Relaxed crystal structures

LaLuSeS2 (Cmc21), relaxed in r2SCAN+rVV10:
{"group": "Cmc2_1", "cell": {"a": 3.977, "b": 12.789, "c": 9.557}, "sites": [["La", "4a", 0, 0.741, 0.247], ["Lu", "4a", 0, -0.0068, 0.0027], ["S", "4a", 0, 0.0816, 0.2497], ["S", "4a", 0, 0.3588, 0.0612], ["Se", "4a", 0, 0.3594, 0.4388]]}

LaYS3 (Cmcm), relaxed in r2SCAN+rVV10:
{"group": "Cmcm", "cell": {"a": 3.952, "b": 12.786, "c": 9.609}, "sites": [["La", "4c", 0, 0.2535, 0.25], ["Y", "4a", 0, 0, 0], ["S", "4c", 0, 0.9123, 0.25], ["S", "8f", 0, 0.3581, 0.5638]]}

LaYSeS2 (Cmc21), relaxed in r2SCAN+rVV10:
{"group": "Cmc2_1", "cell": {"a": 4.022, "b": 13.007, "c": 9.646}, "sites": [["La", "4a", 0, 0.7414, 0.247], ["Y", "4a", 0, -0.0066, 0.0034], ["S", "4a", 0, 0.0869, 0.2502], ["S", "4a", 0, 0.357, 0.0643], ["Se", "4a", 0, 0.3576, 0.4374]]}

La2S3 (Cmcm), relaxed in r2SCAN+rVV10:
{"group": "Cmcm", "cell": {"a": 4.054, "b": 13.434, "c": 9.763}, "sites": [["La", "4a", 0, 0, 0], ["La", "4c", 0, 0.2523, 0.25], ["S", "4c", 0, 0.899, 0.25], ["S", "8f", 0, 0.3543, 0.569]]}

YAcSeS2 (Cmc21), relaxed in r2SCAN+rVV10:
{"group": "Cmc2_1", "cell": {"a": 4.108, "b": 13.15, "c": 9.796}, "sites": [["Ac", "4a", 0, 0.7406, 0.247], ["Y", "4a", 0, -0.0066, 0.0023], ["S", "4a", 0, 0.0801, 0.2495], ["S", "4a", 0, 0.359, 0.0594], ["Se", "4a", 0, 0.3606, 0.4392]]}

La2S3 (Cmc21), relaxed in r2SCAN+rVV10:
{"group": "Cmc2_1", "cell": {"a": 4.102, "b": 16.81, "c": 7.378}, "sites": [["La", "4a", 0, 0.9512, 0.143], ["La", "4a", 0, 0.3058, 0.7068], ["S", "4a", 0, 0.5338, 0.3484], ["S", "4a", 0, 0.1201, 1.0055], ["S", "4a", 0, 0.6856, 0.6157]]}

LaYS3 (Cmc21), relaxed in r2SCAN+rVV10:
{"group": "Cmc2_1", "cell": {"a": 3.981, "b": 16.707, "c": 7.222}, "sites": [["La", "4a", 0, 0.9452, 0.143], ["Y", "4a", 0, 0.3117, 0.6973], ["S", "4a", 0, 0.537, 0.3479], ["S", "4a", 0, 0.1167, 0.0133], ["S", "4a", 0, 0.695, 0.6056]]}
